Relaxed structures from a DFT study of Fe on Ga's site at the As core of the 30° Shockley partial in GaAs (F-43m)

They can include metastable forms and reference structures, such as a clean host or a free molecule. Learned potentials proposed many of the starting structures, and made any amorphous part.

The defect in the dipole's cell (As288FeGa287, charge -3, net moment 4 μB), relaxed in r2SCAN:
576
Lattice="21.4436 -19.6645 0.9696 20.3312 19.6645 -0.8532 0 0 16.0337" pbc="T T T"
As 12.491 9.401 -0.361
Ga 28.728 10.242 -0.283
As 17.191 6.129 -0.187
As 24.152 6.126 -0.152
Ga 19.509 6.939 -0.153
Ga 26.458 6.946 -0.204
As 19.487 9.392 -0.164
As 26.43 9.394 -0.207
Ga 14.823 10.21 -0.234
Ga 21.803 10.209 -0.156
As 14.852 12.673 -0.206
Ga 17.246 3.674 -0.123
Ga 24.215 3.675 -0.099
As 21.807 12.659 -0.12
Ga 17.185 13.486 -0.13
Ga 24.119 13.485 -0.145
As 24.142 15.927 -0.072
Ga 15.192 0.399 0.03
As 17.248 15.941 -0.044
Ga 19.582 16.775 -0.014
As 12.952 -0.456 0.069
Ga 26.858 -2.856 0.236
Ga 12.965 -2.909 0.263
As 29.293 -6.935 0.402
As 31.641 -3.583 0.395
Ga 10.732 -6.274 0.464
Ga 31.622 -6.067 0.495
As 10.736 -3.875 0.464
As 8.396 -6.996 0.604
Ga 6.106 -2.875 0.705
Ga 33.999 -2.806 0.862
As 6.193 -0.453 0.927
Ga 3.965 0.394 0.968
As 41.204 -0.427 1.112
Ga 38.926 0.41 1.167
As 4.249 2.854 1.226
As 34.16 -0.364 1.282
Ga 6.639 3.614 1.373
As 6.647 6.107 1.395
Ga 34.492 3.748 1.509
As 34.531 6.189 1.539
Ga 8.982 6.919 1.563
Ga 11.325 10.252 1.616
As 11.411 2.788 1.692
As 32.19 2.998 1.677
As 13.684 6.124 1.72
Ga 29.91 7.005 1.674
As 29.895 9.44 1.696
Ga 13.712 3.658 1.791
As 27.623 6.139 1.792
Ga 16.007 6.94 1.802
As 15.999 9.4 1.784
As 22.965 9.393 1.844
Ga 18.323 10.213 1.838
Ga 25.275 10.218 1.807
As 25.273 12.662 1.839
As 9.511 -0.549 1.86
As 18.431 2.856 1.904
As 25.381 2.859 1.91
Ga 20.739 3.672 1.916
Ga 27.678 3.685 1.851
As 20.68 6.125 1.86
Ga 22.991 6.943 1.853
As 18.34 12.669 1.876
Ga 20.663 13.491 1.896
As 23.219 -0.418 2.047
As 30.041 -0.405 1.955
Ga 11.73 0.339 2.014
Ga 25.517 0.406 2.009
As 20.714 15.943 1.979
Ga 23.036 16.783 1.964
As 16.292 -0.417 2.083
Ga 18.578 0.405 2.052
As 18.731 -16.79 2.214
Ga 21.051 -15.965 2.186
As 21.043 -3.686 2.188
Ga 16.401 -2.87 2.202
Ga 23.353 -2.87 2.191
As 21.113 -13.506 2.259
Ga 16.504 -12.669 2.315
Ga 23.44 -12.694 2.276
As 16.507 -10.22 2.335
As 23.455 -10.232 2.296
Ga 18.816 -9.407 2.292
Ga 25.78 -9.416 2.342
As 18.792 -6.954 2.272
As 25.768 -6.956 2.31
Ga 14.157 -6.152 2.338
Ga 21.102 -6.139 2.258
As 14.114 -3.704 2.28
As 28.05 -3.677 2.285
Ga 30.371 -2.819 2.321
Ga 28.093 -6.134 2.38
Ga 9.547 -2.927 2.396
Ga 32.169 0.657 2.377
As 30.449 -10.261 2.484
Ga 11.883 -9.438 2.459
As 11.869 -7.006 2.479
As 32.792 -6.932 2.535
Ga 7.242 -6.152 2.623
As 7.244 -3.725 2.679
Ga 35.134 -6.15 2.757
As 35.189 -3.691 2.844
Fe 7.551 0.382 2.767
Ga 37.547 -2.89 2.941
As 2.834 -0.422 2.98
Ga 0.562 0.412 3.037
As 37.784 -0.437 3.155
Ga 35.505 0.366 3.249
As 7.812 2.739 3.363
As 35.618 2.855 3.463
Ga 10.119 3.588 3.606
As 10.173 6.083 3.592
Ga 33.382 6.997 3.563
As 12.498 9.414 3.648
Ga 31.084 3.853 3.691
As 31.052 6.266 3.681
Ga 12.487 6.936 3.696
Ga 28.739 10.244 3.72
As 14.924 2.852 3.836
As 28.841 2.866 3.843
As 17.188 6.126 3.822
Ga 26.465 6.958 3.801
As 19.49 9.395 3.844
As 26.435 9.406 3.8
Ga 14.826 10.224 3.775
As 14.849 12.688 3.806
As 21.914 2.855 3.932
Ga 17.24 3.669 3.887
Ga 24.215 3.675 3.908
As 24.159 6.128 3.855
Ga 19.507 6.94 3.856
Ga 21.808 10.217 3.852
As 21.821 12.669 3.887
Ga 17.182 13.492 3.883
Ga 24.137 13.504 3.859
As 24.19 15.951 3.934
Ga 22.053 0.403 4.04
Ga 28.912 0.385 3.98
As 17.238 15.947 3.977
Ga 19.571 16.777 3.999
As 12.788 -0.439 4.11
As 19.761 -0.416 4.059
As 26.627 -0.419 4.056
Ga 15.076 0.402 4.055
As 22.194 -16.788 4.181
Ga 17.583 -15.966 4.236
Ga 24.541 -15.979 4.2
As 17.573 -3.688 4.209
As 24.53 -3.69 4.22
Ga 19.871 -2.868 4.18
As 17.645 -13.506 4.302
As 24.597 -13.511 4.279
Ga 19.96 -12.688 4.27
Ga 26.936 -12.697 4.347
As 19.971 -10.23 4.294
Ga 15.351 -9.405 4.349
Ga 22.289 -9.415 4.295
As 15.327 -6.96 4.333
As 22.269 -6.958 4.272
Ga 17.628 -6.139 4.275
Ga 24.588 -6.145 4.298
Ga 12.931 -2.884 4.274
Ga 26.847 -2.864 4.253
As 13.051 -10.234 4.438
As 26.954 -10.227 4.359
As 29.298 -6.933 4.41
As 31.658 -3.581 4.4
Ga 29.288 -9.411 4.462
Ga 10.685 -6.137 4.469
Ga 31.628 -6.066 4.501
As 10.64 -3.687 4.455
As 8.39 -6.982 4.604
Ga 6.165 -2.81 4.739
As 6.4 -0.369 4.779
Ga 34.039 -2.844 4.855
Ga 32.253 0.653 4.861
Ga 4.11 0.398 4.957
As 41.159 -0.423 5.137
Ga 38.875 0.412 5.208
As 4.268 2.871 5.223
As 34.373 -0.43 5.278
Ga 6.637 3.691 5.271
As 6.648 6.155 5.398
Ga 34.513 3.754 5.486
As 34.539 6.193 5.544
As 32.228 2.978 5.639
Ga 8.992 6.927 5.559
Ga 11.328 10.257 5.625
As 11.39 2.805 5.681
As 13.68 6.117 5.728
Ga 29.905 7.017 5.711
As 29.892 9.45 5.715
Ga 13.708 3.647 5.807
Ga 27.669 3.69 5.829
As 27.619 6.144 5.8
Ga 16.003 6.937 5.811
As 15.999 9.398 5.789
Ga 18.324 10.211 5.845
Ga 25.274 10.214 5.816
As 30.241 -0.348 5.949
As 18.432 2.857 5.911
As 25.374 2.859 5.919
Ga 20.74 3.671 5.925
As 20.68 6.125 5.867
Ga 22.992 6.941 5.858
As 22.964 9.392 5.851
As 18.346 12.667 5.881
As 25.267 12.659 5.85
Ga 20.669 13.492 5.899
Ga 18.579 0.405 6.039
Ga 25.48 0.405 6.045
As 20.724 15.945 5.98
Ga 23.048 16.787 5.953
As 16.293 -0.418 6.056
As 23.193 -0.421 6.071
Ga 11.568 0.372 6.091
As 18.721 -16.788 6.226
Ga 21.046 -15.965 6.195
As 21.039 -3.687 6.2
Ga 16.395 -2.869 6.199
Ga 23.347 -2.872 6.203
As 21.112 -13.505 6.267
Ga 16.51 -12.665 6.319
Ga 23.439 -12.689 6.279
As 16.508 -10.217 6.345
As 23.457 -10.227 6.303
Ga 18.817 -9.405 6.302
As 18.79 -6.953 6.283
As 25.777 -6.948 6.318
Ga 14.155 -6.148 6.338
Ga 21.1 -6.14 6.269
As 14.106 -3.701 6.273
As 28.074 -3.657 6.289
Ga 30.4 -2.782 6.319
Ga 11.879 -9.426 6.444
Ga 25.784 -9.411 6.351
As 11.862 -6.991 6.438
Ga 28.105 -6.121 6.386
As 30.454 -10.255 6.494
As 32.79 -6.929 6.547
Ga 9.531 -2.949 6.547
Ga 7.239 -6.175 6.634
As 7.235 -3.746 6.706
Ga 35.13 -6.146 6.777
As 35.175 -3.686 6.88
As 2.869 -0.414 6.932
Ga 7.346 0.387 6.911
Ga 37.528 -2.878 6.96
As 9.552 -0.586 7.028
Ga 0.591 0.415 7.01
As 37.703 -0.418 7.205
Ga 35.412 0.445 7.335
As 7.76 2.828 7.313
As 35.602 2.902 7.482
Ga 10.141 3.566 7.623
As 10.156 6.065 7.602
Ga 33.377 6.996 7.566
Ga 31.086 3.733 7.676
As 31.072 6.184 7.677
Ga 12.48 6.924 7.703
As 12.493 9.404 7.655
Ga 28.728 10.245 7.731
As 14.936 2.844 7.844
As 28.813 2.888 7.84
As 17.192 6.129 7.83
Ga 26.458 6.947 7.812
As 26.431 9.396 7.809
Ga 14.825 10.213 7.782
As 14.855 12.676 7.811
Ga 28.998 0.444 7.913
As 21.912 2.853 7.942
Ga 17.243 3.673 7.894
Ga 24.215 3.675 7.918
As 24.152 6.126 7.865
Ga 19.509 6.941 7.864
As 19.49 9.396 7.853
Ga 21.807 10.215 7.861
As 21.814 12.668 7.897
Ga 17.187 13.488 7.886
Ga 24.129 13.496 7.869
As 24.161 15.946 7.944
As 26.698 -0.407 8.032
As 17.251 15.943 7.973
Ga 19.586 16.777 8.001
As 12.882 -0.434 8.086
As 19.727 -0.417 8.073
Ga 15.144 0.392 8.055
Ga 22.023 0.4 8.058
As 22.201 -16.786 8.183
Ga 17.585 -15.96 8.25
Ga 24.544 -15.967 8.189
As 17.558 -3.685 8.217
As 24.54 -3.684 8.225
Ga 19.859 -2.868 8.189
As 17.645 -13.502 8.311
As 24.597 -13.504 8.283
Ga 19.96 -12.687 8.279
As 19.975 -10.229 8.302
Ga 22.293 -9.414 8.304
As 15.314 -6.958 8.341
As 22.275 -6.956 8.279
Ga 17.618 -6.137 8.284
Ga 24.594 -6.14 8.305
Ga 12.945 -2.886 8.28
Ga 26.859 -2.856 8.253
Ga 26.932 -12.69 8.357
As 13.034 -10.223 8.441
As 26.952 -10.223 8.373
Ga 15.341 -9.407 8.356
As 29.295 -6.933 8.42
As 31.642 -3.582 8.412
Ga 29.287 -9.41 8.47
Ga 10.728 -6.244 8.482
Ga 31.623 -6.065 8.512
As 10.712 -3.84 8.48
As 8.397 -6.992 8.613
Ga 6.136 -2.866 8.746
Ga 33.999 -2.806 8.878
As 6.213 -0.407 8.941
Ga 3.958 0.413 8.991
As 41.212 -0.424 9.124
Ga 38.931 0.41 9.182
As 4.232 2.872 9.235
As 34.159 -0.363 9.296
Ga 6.604 3.661 9.309
As 6.642 6.132 9.404
Ga 34.492 3.749 9.524
As 34.531 6.19 9.553
Ga 8.987 6.917 9.57
Ga 11.326 10.25 9.633
As 11.41 2.79 9.698
As 32.19 2.998 9.693
As 13.682 6.12 9.735
Ga 29.911 7.003 9.688
As 29.895 9.438 9.708
Ga 13.719 3.654 9.808
As 27.623 6.139 9.807
Ga 16.006 6.938 9.819
As 15.998 9.398 9.8
Ga 25.273 10.211 9.823
As 9.503 -0.609 9.944
As 18.429 2.855 9.921
As 25.381 2.858 9.926
Ga 20.737 3.67 9.933
Ga 27.678 3.684 9.867
As 20.678 6.123 9.877
Ga 22.989 6.94 9.869
As 22.963 9.391 9.861
Ga 18.323 10.212 9.855
As 18.341 12.669 9.892
As 25.268 12.657 9.856
Ga 20.664 13.491 9.912
As 30.041 -0.405 9.971
Ga 25.517 0.406 10.024
As 20.714 15.944 9.996
Ga 23.038 16.78 9.976
As 16.27 -0.418 10.101
As 23.22 -0.419 10.061
Ga 11.691 0.355 10.076
Ga 18.562 0.403 10.069
As 18.733 -16.789 10.23
Ga 21.052 -15.964 10.2
As 21.043 -3.687 10.202
Ga 16.393 -2.869 10.219
Ga 23.352 -2.871 10.207
As 21.113 -13.506 10.275
Ga 16.505 -12.669 10.329
Ga 23.439 -12.691 10.289
As 16.507 -10.22 10.348
As 23.455 -10.23 10.314
Ga 18.816 -9.407 10.308
As 18.791 -6.955 10.286
As 25.768 -6.954 10.329
Ga 21.102 -6.14 10.273
As 14.103 -3.698 10.292
As 28.051 -3.676 10.302
Ga 30.371 -2.819 10.338
Ga 25.779 -9.413 10.363
Ga 14.153 -6.146 10.354
Ga 28.094 -6.134 10.398
Ga 32.168 0.658 10.393
As 30.449 -10.262 10.502
Ga 11.881 -9.432 10.473
As 11.864 -6.997 10.493
Ga 9.551 -2.957 10.47
As 32.791 -6.934 10.552
Ga 7.242 -6.186 10.638
As 7.253 -3.756 10.702
Ga 35.133 -6.151 10.774
As 35.188 -3.692 10.861
Ga 7.522 0.384 10.93
Ga 37.545 -2.891 10.956
As 2.831 -0.422 10.994
Ga 0.554 0.413 11.055
As 37.781 -0.437 11.167
Ga 35.503 0.366 11.263
As 7.782 2.828 11.33
As 35.617 2.855 11.479
Ga 10.158 3.571 11.629
As 10.16 6.066 11.612
Ga 33.383 6.995 11.576
Ga 31.084 3.853 11.707
As 31.052 6.266 11.697
Ga 12.484 6.922 11.714
As 12.492 9.402 11.665
Ga 28.742 10.229 11.736
As 17.186 6.122 11.84
Ga 26.464 6.954 11.818
As 26.435 9.401 11.816
Ga 14.822 10.216 11.792
As 14.845 12.681 11.823
As 14.923 2.844 11.854
As 21.915 2.854 11.947
As 28.841 2.865 11.859
Ga 17.24 3.665 11.905
Ga 24.215 3.673 11.924
As 24.159 6.126 11.871
Ga 19.505 6.937 11.874
As 19.488 9.392 11.861
Ga 21.806 10.213 11.869
As 21.817 12.666 11.905
Ga 17.178 13.487 11.899
Ga 24.134 13.492 11.879
Ga 28.912 0.385 11.996
As 17.233 15.943 11.992
As 24.176 15.943 11.954
Ga 19.565 16.775 12.014
As 19.764 -0.418 12.067
As 26.627 -0.419 12.072
Ga 15.065 0.393 12.088
Ga 22.055 0.402 12.053
As 22.191 -16.787 12.199
Ga 24.532 -15.969 12.216
As 17.573 -3.691 12.221
As 24.53 -3.69 12.237
Ga 19.872 -2.87 12.195
As 12.766 -0.441 12.163
Ga 17.582 -15.966 12.252
As 17.645 -13.506 12.317
As 24.592 -13.507 12.297
Ga 19.959 -12.688 12.287
As 19.97 -10.23 12.31
Ga 22.289 -9.416 12.313
As 15.328 -6.962 12.345
As 22.268 -6.959 12.289
Ga 17.63 -6.141 12.29
Ga 24.587 -6.144 12.317
Ga 12.935 -2.888 12.298
Ga 26.847 -2.864 12.27
Ga 26.93 -12.7 12.369
As 13.051 -10.237 12.449
As 26.953 -10.23 12.379
Ga 15.351 -9.408 12.363
As 29.298 -6.936 12.428
As 31.657 -3.583 12.417
Ga 29.288 -9.414 12.481
Ga 10.691 -6.158 12.502
Ga 31.627 -6.068 12.518
As 10.651 -3.709 12.51
As 8.395 -6.999 12.62
Ga 6.168 -2.902 12.751
Ga 34.038 -2.845 12.871
As 6.338 -0.445 12.906
Ga 32.252 0.653 12.877
Ga 4.049 0.401 12.993
As 41.146 -0.425 13.15
Ga 38.864 0.412 13.221
As 4.248 2.865 13.244
As 34.373 -0.43 13.293
Ga 6.611 3.66 13.337
As 6.646 6.13 13.412
Ga 34.512 3.754 13.502
As 34.538 6.192 13.559
Ga 8.989 6.914 13.585
Ga 11.324 10.25 13.643
As 11.381 2.777 13.719
As 32.228 2.977 13.656
As 13.673 6.106 13.748
Ga 29.905 7.013 13.729
As 29.893 9.445 13.735
Ga 13.707 3.635 13.823
Ga 27.669 3.689 13.846
As 27.618 6.143 13.817
Ga 15.999 6.929 13.828
As 15.994 9.391 13.806
Ga 25.273 10.207 13.833
As 18.435 2.855 13.928
As 25.374 2.858 13.935
Ga 20.742 3.67 13.941
As 20.68 6.123 13.884
Ga 22.991 6.939 13.875
As 22.962 9.389 13.869
Ga 18.32 10.206 13.862
As 18.34 12.662 13.897
As 25.265 12.651 13.87
Ga 20.662 13.486 13.918
As 30.24 -0.349 13.965
As 20.712 15.939 13.996
Ga 23.032 16.778 13.979
As 16.315 -0.424 14.066
As 23.194 -0.421 14.086
Ga 18.596 0.404 14.05
Ga 25.481 0.405 14.061
As 18.719 -16.788 14.243
Ga 21.043 -15.964 14.216
As 21.04 -3.688 14.215
Ga 16.405 -2.876 14.217
Ga 23.348 -2.871 14.219
Ga 11.581 0.347 14.191
As 21.109 -13.505 14.285
Ga 16.51 -12.666 14.336
Ga 23.437 -12.69 14.303
As 23.456 -10.228 14.322
Ga 18.817 -9.406 14.319
As 18.79 -6.954 14.299
As 25.777 -6.951 14.336
Ga 21.1 -6.141 14.285
As 14.119 -3.713 14.287
As 28.073 -3.658 14.306
Ga 30.399 -2.782 14.336
As 16.508 -10.218 14.36
Ga 25.784 -9.415 14.372
Ga 14.163 -6.159 14.353
Ga 28.104 -6.122 14.403
As 30.449 -10.265 14.511
Ga 11.883 -9.444 14.461
As 11.873 -7.013 14.458
As 32.787 -6.934 14.563
Ga 7.243 -6.204 14.65
Ga 9.536 -2.981 14.6
As 7.24 -3.78 14.729
Ga 35.127 -6.149 14.794
As 35.172 -3.689 14.896
Ga 37.525 -2.879 14.977
As 2.834 -0.425 14.96
Ga 0.566 0.413 15.026
Ga 7.354 0.372 15.005
As 9.55 -0.62 15.207
As 37.7 -0.419 15.222
Ga 35.409 0.445 15.352
As 7.757 2.812 15.355
As 35.6 2.902 15.499
As 10.152 6.061 15.627
Ga 33.378 6.991 15.585
Ga 10.144 3.562 15.659
Ga 31.085 3.732 15.694
As 31.072 6.182 15.696
Ga 12.477 6.92 15.724
Ga 28.997 0.444 15.93
As 14.939 2.846 15.863
As 28.812 2.888 15.857
As 26.697 -0.407 16.049
As 21.913 2.853 15.959
As 19.736 -0.417 16.088
Ga 22.029 0.401 16.074
As 22.198 -16.789 16.203
Ga 24.544 -15.977 16.235
As 17.565 -3.689 16.235
As 24.539 -3.683 16.242
Ga 19.865 -2.869 16.206
Ga 17.583 -15.96 16.268
As 17.643 -13.502 16.329
As 24.597 -13.512 16.303
Ga 19.959 -12.687 16.298
As 19.973 -10.228 16.32
Ga 22.291 -9.413 16.322
As 22.274 -6.956 16.296
Ga 17.622 -6.14 16.302
Ga 24.593 -6.14 16.321
Ga 26.937 -12.712 16.387
As 26.954 -10.238 16.388
Ga 15.343 -9.411 16.374
As 15.318 -6.963 16.359
As 13.037 -10.231 16.462
Ga 29.285 -9.414 16.489
